Relaxed structures: amorphous Hf71Sr24Al5 oxide

A learned potential made each cell by melting and quenching, and DFT then relaxed it at 0 K.

A cell of the glass, with its volume free (Al2Hf26O64Sr9), relaxed in r2SCAN+rVV10:
101
Lattice="11.4101 0 0 0 11.4101 0 0 0 11.4101" pbc="T T T"
Sr 2.213 5.272 0.014
Sr 1.83 0.393 0.135
O 11.341 9.887 0.168
O 10.076 4.549 0.609
O 6.365 6.452 0.58
O 0.17 6.826 0.681
Sr 7.659 4.297 0.765
O 3.034 9.569 0.814
Hf 11.285 2.995 0.97
Al 7.669 7.581 1.044
Hf 1.34 8.448 0.981
O 6.987 10.763 1.025
O 9.124 6.673 1.131
Hf 4.577 7.367 1.094
Sr 9.585 11.249 1.281
O 2.623 6.946 1.567
O 0.164 1.339 1.95
O 0.715 4.446 2.201
Hf 10.602 5.794 2.314
O 2.619 0.46 2.449
O 5.006 8.83 2.466
O 6.575 3.231 2.674
O 7.422 8.157 2.69
O 4.697 6.258 2.868
O 1.398 8.974 2.854
Hf 6.673 10.123 2.941
Hf 3.359 10.032 2.978
O 9.122 4.819 3.305
O 8.347 11.024 3.389
O 10.87 10.707 3.487
O 5.043 11.154 3.498
O 11.01 7.208 3.69
Hf 1.077 0.75 3.786
Sr 4.577 2.056 3.78
Sr 2.298 6.158 4.002
Hf 7.644 3.739 4.191
Hf 5.414 7.508 4.229
O 3.614 8.495 4.483
O 10.883 1.848 4.62
Hf 0.201 9.109 4.573
O 6.714 5.629 4.738
Sr 8.711 7.059 4.704
O 2.046 10.487 4.661
O 8.329 1.912 4.784
O 2.296 2.02 4.759
Hf 9.513 0.21 4.89
O 6.576 9.062 5.028
O 3.715 4.416 5.349
O 6.231 3.092 5.706
O 9.841 8.878 5.722
O 0.713 4.404 5.762
O 11.272 10.941 5.849
O 1.263 8.104 6.047
Hf 10.651 3.138 6.137
O 8.795 4.014 6.145
O 4.784 6.876 6.053
Hf 5.461 5.024 6.174
O 7.992 11.196 6.215
Hf 2.927 9.293 6.268
Hf 2.434 3.263 6.35
O 4.559 10.482 6.406
Hf 7.537 1.814 6.744
Hf 6.499 10.075 6.87
O 9.713 1.363 7.192
O 0.818 2.231 7.236
O 9.266 6.533 7.279
O 2.198 10.955 7.42
O 3.659 2.107 7.462
Hf 0.345 0.235 7.598
O 6.106 0.709 7.553
Hf 9.556 8.464 7.648
O 6.505 5.192 7.865
Hf 4.113 0.306 8.017
Hf 8.486 4.788 8.041
O 7.668 8.798 7.972
O 3.371 8.473 8.07
O 2.215 4.329 8.218
Sr 1.596 6.732 8.181
O 10.301 3.693 8.331
O 10.846 10.03 8.486
O 7.866 2.759 8.572
O 5.536 10.02 8.903
Hf 0.732 3.363 9.094
O 11.405 1.257 9.431
Hf 9.351 1.611 9.434
O 10.514 7.761 9.43
Sr 6.268 7 9.49
O 3.389 11.189 9.844
O 0.33 5.246 9.873
O 8.421 5.518 9.933
O 8.373 11.394 9.891
Hf 3.678 9.136 9.976
Al 11.387 9.222 9.952
O 1.619 8.598 10.135
O 3.844 6.955 10.55
Hf 6.919 10.109 10.563
Hf 10.156 6.199 10.712
O 1.35 2.937 11.05
O 7.996 8.525 10.975
O 5.348 8.877 11.15
O 9.632 2.131 11.358

A cell of the glass, with its volume free (Al2Hf26O64Sr9), relaxed in r2SCAN+rVV10:
101
Lattice="11.0441 0 0 0 11.0441 0 0 0 11.0441" pbc="T T T"
Hf 10.715 9.67 0.019
O 7.328 8.314 0.215
O 9.546 3.102 0.331
O 1.938 9.582 0.287
O 6.506 2.88 0.409
O 6.93 10.95 0.577
O 3.925 0.182 0.773
O 0.323 0.56 0.755
Hf 1.582 7.533 0.764
O 10.539 7.793 1.114
O 2.432 3.675 1.306
Sr 8.431 1.461 1.557
O 5.181 5.494 1.718
O 9.5 10.048 1.731
Sr 10.894 4.179 1.82
O 3.35 7.674 1.809
Hf 6.943 4.513 1.864
Hf 3.236 5.414 1.907
Hf 7.271 9.337 2.015
O 5.387 9.103 2.229
Hf 3.391 9.777 2.159
O 8.759 5.295 2.337
O 1.243 6.145 2.298
O 1.168 9.107 2.605
Hf 0.29 0.168 2.715
O 2.17 0.451 2.994
O 7.23 2.867 2.991
Hf 10.271 8.334 3.06
O 8.233 7.898 3.225
O 7.376 10.622 3.632
O 10.055 1.467 3.664
O 3.177 5.12 3.863
O 5.017 1.585 3.973
Sr 2.857 2.612 3.967
O 0.613 3.822 4.004
O 6.6 5.146 3.975
O 3.933 9.882 4.115
Sr 4.91 7.183 4.196
O 10.507 10.021 4.183
Hf 8.483 5.929 4.258
O 10.471 6.739 4.266
Hf 1.298 5.773 4.425
Hf 6.269 3.012 4.755
Hf 5.531 10.907 4.827
Hf 8.922 0.193 4.904
O 2.311 7.367 5.092
Sr 1.786 9.93 5.289
O 7.209 1.296 5.447
O 9.157 4.383 5.41
Hf 10.928 3.015 5.725
O 6.018 9.034 5.824
O 1.445 1.844 5.864
O 4.472 3.364 5.905
O 8.978 9.543 6.05
O 7.833 6.624 6.141
O 0.985 4.895 6.25
O 9.828 1.11 6.526
O 6.829 3.783 6.589
O 4.474 6.316 6.622
O 4.829 0.265 6.681
Al 3.016 7.241 6.686
Hf 7.511 8.492 6.881
O 3.201 8.972 6.98
O 0.468 9.485 7.24
Hf 8.374 4.888 7.321
Hf 4.992 4.573 7.448
Sr 3.147 1.914 7.55
O 10.356 3.716 7.651
Sr 7.195 1.592 7.807
O 1.797 6.989 7.903
Hf 9.968 10.583 7.927
O 7.886 10.314 7.973
Hf 0.42 5.567 8.091
Hf 4.669 9.765 8.121
O 9.648 6.312 8.169
O 3.215 4.322 8.526
O 6.534 5.417 8.551
O 6.33 8.534 8.652
Hf 1.803 8.993 8.732
O 2.975 10.874 8.874
O 8.297 3.62 9.002
O 5.584 2.954 9.064
O 5.753 0.098 9.346
O 9.301 0.981 9.335
O 3.738 8.497 9.423
O 0.526 10.603 9.441
Hf 10.133 2.761 9.583
O 1.131 2.245 9.695
O 9.317 9.264 9.707
Al 6.8 4.035 9.872
O 0.415 4.717 9.942
Hf 7.359 9.85 9.921
O 0.611 7.916 10.011
Hf 2.322 3.915 10.273
O 3.473 2.163 10.363
Hf 2.115 0.572 10.579
Sr 9.077 6.633 10.574
Sr 5.255 7.003 10.561
Hf 5.283 1.407 10.794
O 7.168 5.307 11.04
O 2.687 5.929 10.967

A cell of the glass, with its volume free (Al2Hf26O63Sr8), relaxed in r2SCAN+rVV10:
99
Lattice="10.9332 0 0 0 10.9332 0 0 0 10.9332" pbc="T T T"
Hf 4.322 6.099 0.034
O 1.014 8.768 0.034
Hf 10.227 7.531 0.061
Sr 4.579 0.15 0.387
O 4.465 4.02 0.412
O 8.697 6.162 0.465
Sr 0.111 0.081 0.579
O 6.076 2.109 0.687
Hf 2.418 3.484 0.845
O 7.016 8.319 0.903
Hf 9.731 4.452 1.053
O 9.435 9.12 1.145
O 6.862 10.731 1.365
Hf 7.901 1.645 1.576
O 6.777 4.316 1.626
Hf 7.017 6.394 1.689
O 10.883 6.386 1.656
O 0.725 3.947 1.808
O 3.542 1.898 1.94
O 4.858 6.516 1.944
O 3.245 10.036 2.191
O 9.44 2.78 2.316
Hf 5.14 3.259 2.278
Hf 7.866 9.455 2.55
O 3.209 4.275 2.562
O 0.673 0.605 2.797
Sr 0.863 8.777 2.847
O 8.729 0.443 3.145
O 2.359 6.932 3.24
Hf 2.632 0.638 3.268
O 6.321 1.97 3.32
Hf 0.873 5.363 3.313
O 8.286 5.592 3.252
O 7.103 7.761 3.44
Hf 3.839 5.725 3.793
O 9.425 9.005 3.792
O 5.499 4.513 3.909
Sr 4.652 8.905 4
Hf 10.563 1.884 4.11
O 10.672 4.082 4.438
O 10.858 6.854 4.361
O 1.723 2.109 4.528
O 6.734 10.362 4.461
Hf 8.926 7.19 4.569
O 4.138 0.441 4.685
Al 5.811 0.951 4.669
Hf 7.362 4.423 4.687
O 2.171 9.714 4.729
O 2.231 4.918 4.849
O 8.374 2.775 5.136
Hf 8.682 10.354 5.232
O 10.428 0.239 5.296
O 4.255 6.769 5.48
O 8.788 5.56 5.811
Sr 1.715 7.141 5.962
O 5.915 1.836 6.225
Hf 1.774 3.306 6.15
Al 10.012 4.204 6.22
O 8.724 8.482 6.178
O 10.813 2.558 6.35
O 6.381 4.814 6.433
Hf 2.844 10.437 6.395
O 3.664 4.007 6.749
O 4.512 9.471 6.669
O 2.885 1.466 7.032
Hf 7.775 2.229 7.03
O 0.522 5.067 6.976
O 8.407 0.381 7.095
Hf 4.73 5.748 7.199
O 1.585 9.08 7.418
O 8.914 3.794 7.665
Hf 4.76 2.672 7.811
Sr 10.195 9.674 7.821
O 5.822 7.258 8.029
Sr 8.069 6.276 8.153
O 2.79 6.531 8.177
O 1.607 3.189 8.475
Hf 4.979 8.97 8.539
O 6.673 2.536 8.69
O 5.053 4.492 8.848
Hf 1.236 5.175 8.924
O 0.452 0.336 9.048
Hf 2.189 1.282 9.039
O 3.2 10.184 9.023
O 0.335 7.06 9.199
Sr 10.035 2.402 9.259
Hf 2.055 8.34 9.293
O 6.24 10.115 9.436
O 4.111 1.834 9.459
O 8.927 8.449 9.544
O 3.942 7.947 10.085
O 10.747 4.524 10.225
Hf 6.38 3.72 10.423
O 2.436 5.271 10.644
O 6.254 5.864 10.612
Hf 7.817 9.768 10.593
O 8.788 0.632 10.846
O 1.68 1.848 10.909
O 8.391 3.327 10.873

A cell of the glass, with its volume free (Al2Hf26O64Sr9), relaxed in r2SCAN+rVV10:
101
Lattice="11.1452 0 0 0 11.1452 0 0 0 11.1452" pbc="T T T"
Hf 4.833 2.384 0.169
Sr 1.086 7.653 0.356
O 10.612 9.638 0.425
O 10.755 2.653 0.517
O 2.092 9.874 0.614
Hf 0.797 0.133 0.823
O 2.799 5.957 0.846
O 8.408 1.444 0.882
O 5.764 8.944 1.047
O 5.088 0.609 1.212
O 6.468 3.316 1.161
O 10.457 4.97 1.237
Hf 8.929 3.407 1.264
O 7.913 5.315 1.583
O 8.509 7.874 1.621
O 5.369 5.53 1.765
Hf 6.608 7.184 1.949
Al 6.066 10.428 1.94
O 3.989 2.874 2.01
Sr 1.407 3.607 1.951
O 1.933 1.045 2.304
Hf 9.671 9.361 2.328
O 10.348 0.2 2.369
O 10.947 7.694 2.364
Hf 9.57 6.255 2.453
Hf 3.482 6.351 2.731
O 7.724 10.313 2.656
Hf 3.856 0.967 3
Hf 5.592 3.7 3.029
Hf 8.46 1.047 3.073
O 6.57 1.794 3.251
O 9.024 3.135 3.296
O 5.193 7.567 3.41
O 5.066 10.463 3.394
O 1.927 5.423 3.49
O 2.768 8.097 3.513
O 7.629 6.615 3.755
O 4.504 5.202 4.148
Sr 0.518 0.187 4.323
O 10.153 5.61 4.282
O 10.137 9.27 4.27
O 4.22 2.293 4.534
Hf 4.15 9.088 4.616
O 2.963 10.978 4.632
O 6.735 4.205 4.659
Sr 0.697 7.416 4.754
O 8.883 0.615 4.966
Hf 8.646 4.578 5.042
Hf 6.016 6.417 5.072
O 1.409 2.128 5.441
Sr 2.531 4.367 5.529
Sr 6.73 1.784 5.61
O 5.861 8.36 5.648
Sr 8.254 9.284 5.748
Hf 3.109 1.264 6.087
O 7.751 6.057 6.314
O 3.073 8.678 6.271
O 8.815 3.291 6.531
O 4.927 0.435 6.696
O 4.723 5.983 6.781
O 1.68 6.247 6.832
O 10.064 7.405 7.108
Sr 10.442 1.352 7.337
O 6.089 3.071 7.543
O 3.512 3.031 7.574
O 2.073 0.618 7.685
Hf 3.342 7.373 7.721
O 7.653 1.176 7.953
Hf 8.502 6.566 8.124
Hf 4.901 4.559 8.199
Hf 0.371 6.548 8.314
Hf 5.605 1.14 8.398
Hf 7.987 3.326 8.42
O 9.731 4.975 8.43
O 0.604 3.132 8.546
O 6.896 5.19 8.809
O 7.733 8.308 8.827
O 1.671 7.974 8.884
O 3.37 5.687 8.979
O 9.594 10.703 8.966
Hf 2.211 2.151 9.081
O 4.544 8.389 9.069
O 9.421 2.233 9.336
Sr 2.793 10.141 9.472
O 6.214 10.736 9.476
O 4.062 1.279 9.739
O 10.077 7.242 9.737
O 6.606 2.217 10.001
Hf 10.649 3.895 10.047
O 0.961 5.39 10.006
Hf 9.407 9.102 10.02
Hf 8.105 0.7 10.075
Hf 6.189 8.806 10.135
O 1.22 0.812 10.195
O 4.91 4.24 10.28
O 8.518 4.172 10.506
Al 2.731 5.062 10.485
O 2.625 3.305 10.776
Hf 6.68 4.973 11.012
O 6.623 6.944 10.958
O 7.938 9.96 11.01

A cell of the glass, with its volume free (Al2Hf26O64Sr9), relaxed in r2SCAN+rVV10:
101
Lattice="11.1674 0 0 0 11.1674 0 0 0 11.1674" pbc="T T T"
O 2.797 0.771 0.206
O 6.113 7.818 0.159
O 2.468 4.048 0.348
O 9.683 6.921 0.269
Hf 1.974 9.902 0.421
Al 0.69 3.535 0.65
Hf 6.92 0.692 0.835
O 9.931 3.157 0.789
O 1.054 8.195 0.846
O 0.221 5.255 0.928
Hf 8.199 8.204 1.018
O 6.586 2.684 1.152
Hf 9.296 5.164 1.252
O 8.755 0.685 1.515
Hf 4.828 8.641 1.54
O 0.647 11.108 1.515
Hf 3.745 4.838 1.734
O 6.771 9.722 1.808
Hf 2.328 1.344 2.138
O 0.906 2.639 2.142
O 3.173 10.035 2.098
O 7.957 6.525 2.245
O 4.263 6.914 2.27
O 9.502 9.01 2.278
O 5.644 0.685 2.444
O 3.794 2.824 2.363
Hf 9.383 2.358 2.67
O 2.342 5.394 3.024
Hf 5.706 2.713 3.115
O 9.413 4.336 3.117
Sr 0.558 7.125 3.055
Hf 10.549 10.481 3.094
O 5.43 4.75 3.167
Al 6.183 10.424 3.358
O 4.899 9.278 3.68
O 0.93 9.437 3.686
O 10.41 1.233 3.847
O 7.615 2.203 3.765
O 2.398 0.705 4.014
Hf 6.967 6.114 4.062
Hf 2.834 9.859 4.136
Hf 3.614 6.281 4.369
O 7.734 7.834 4.808
O 2.619 7.864 4.885
O 6.883 10.777 4.865
O 5.246 2.284 5.015
O 9.83 10.096 4.994
O 5.398 6.681 5.177
O 7.543 4.926 5.427
O 10.71 6.898 5.37
Sr 9.918 4.517 5.47
Hf 6.97 1.415 5.687
Hf 9.398 8.338 5.661
Sr 2.716 2.582 5.785
O 3.138 5.076 5.822
O 3.436 10.387 6.024
Sr 5.595 8.945 6.169
O 8.678 2.252 6.332
Sr 10.64 0.809 6.441
O 0.503 3.191 6.45
Sr 5.46 4.712 6.808
Sr 1.606 6.901 7.064
O 0.682 9.446 7.151
O 6.324 2.401 7.411
O 6.695 11.031 7.493
O 8.916 8.494 7.6
Hf 2.503 10.29 7.735
O 1.627 0.998 7.937
O 9.723 4.597 8.008
Hf 8.337 3.06 8.161
O 3.397 8.553 8.224
O 2.634 3.396 8.366
Hf 0.347 3.499 8.381
O 4.415 5.958 8.605
O 6.292 8.267 8.555
O 9.396 10.839 8.569
O 10.033 2.173 8.683
O 6.986 4.538 8.745
Hf 10.674 9.322 8.746
O 3.949 0.243 8.763
Hf 7.63 9.771 8.85
Hf 5.768 1.114 8.858
Sr 8.505 6.448 9.122
O 11.006 7.409 9.073
O 1.13 5.209 9.256
Hf 2.704 1.712 9.575
Hf 4.606 7.715 9.622
Hf 3.184 4.85 9.731
O 4.654 2.619 9.821
O 1.029 10.183 9.78
O 7.406 2.078 9.875
O 0.88 2.544 10.279
O 6.495 10.89 10.255
O 8.749 9.078 10.398
O 2.756 6.717 10.479
Hf 6.368 3.852 10.567
Sr 10.259 0.918 10.665
Hf 0.691 6.7 10.73
O 3.802 9.077 11.002
O 7.912 4.926 11.089
O 4.842 5.017 11.159

A cell of the glass, with its volume free (Al2Hf26O64Sr9), relaxed in r2SCAN+rVV10:
101
Lattice="10.9711 0 0 0 10.9711 0 0 0 10.9711" pbc="T T T"
O 6.662 3.529 0.113
Hf 7.996 5.123 0.233
Hf 4.616 6.787 0.212
O 9.975 2.402 0.624
Hf 4.813 3.57 0.554
O 10.554 10.295 0.574
Hf 8.673 0.742 0.716
O 1.795 3.914 0.735
O 5.806 8.429 0.738
O 8.154 9.675 0.691
O 9.922 5.15 1.149
Hf 1.956 8.402 1.073
O 4.499 10.796 1.134
Sr 2.293 1.056 1.164
O 8.36 7.084 1.265
O 10.943 7.898 1.327
O 4.697 5.313 1.563
Hf 0.089 3.642 1.947
O 3.592 7.748 1.909
O 7.063 1.447 1.953
O 4.326 2.496 2.227
O 7.448 4.631 2.223
Hf 7.209 8.609 2.233
O 9.497 0.501 2.521
O 1.661 9.822 2.461
Hf 10.012 6.587 2.65
Hf 10.63 9.79 2.738
Hf 5.202 0.692 2.765
O 0.813 1.987 2.774
Sr 3.111 4.577 3.178
O 9.024 8.603 3.163
O 9.495 3.172 3.26
O 0.624 5.266 3.318
Hf 7.532 2.852 3.383
O 6.412 7.172 3.453
O 6.426 10.079 3.538
Al 7.235 5.65 3.66
Al 10.299 1.55 3.831
O 0.307 7.84 3.941
O 3.687 0.286 4.086
Sr 4.412 8.266 4.121
O 8.881 6.046 4.216
O 5.893 1.761 4.521
O 10.762 10.715 4.534
O 6.835 4.277 4.675
O 8.511 1.485 4.764
O 3.011 6.383 4.946
Hf 1.086 6.43 5.146
O 0.069 2.323 5.257
O 3.062 3.431 5.36
Hf 7.072 0.28 5.537
Sr 1.872 9.999 5.492
Hf 4.049 1.685 5.598
Sr 9.182 8.1 5.554
Sr 8.863 4.105 6.176
O 5.238 10.604 6.22
O 0.378 4.999 6.406
Hf 1.272 3.162 6.522
O 8.101 9.886 6.587
Sr 10.177 0.602 6.685
O 2.311 1.206 6.673
O 0.401 7.635 6.66
O 3.248 8.56 6.944
Sr 4.248 5.19 7.006
O 5.92 7.413 6.999
O 8.935 6.356 7.213
O 7.583 1.232 7.311
O 4.636 2.233 7.415
Hf 5.029 9.12 7.58
O 10.595 2.674 7.696
O 6.613 4.832 7.656
O 1.158 9.989 7.969
Hf 10.721 6.418 8.24
O 2.387 3.501 8.313
O 2.057 6.295 8.28
Hf 7.208 6.517 8.317
Hf 7.936 10.645 8.618
Hf 3.142 1.522 8.671
Hf 2.243 8.281 8.74
Sr 6.506 2.761 8.832
O 4.284 10.738 8.88
O 6.639 9.146 8.953
O 9.471 9.468 9.094
O 0.197 4.802 9.435
O 9.453 0.925 9.539
O 4.245 8.248 9.481
Hf 10.314 2.95 9.628
O 8.646 3.949 9.578
O 0.322 7.888 9.589
O 1.245 1.376 9.726
O 8.984 6.658 9.685
Hf 0.307 10.56 9.667
Hf 2.191 4.924 9.896
O 4.218 4.931 9.986
O 6.884 0.481 10.213
O 4.018 2.161 10.317
O 6.503 6.239 10.265
O 2.074 9.664 10.487
Hf 5.375 10.035 10.485
O 2.493 6.788 10.789
Hf 9.502 8.249 10.795
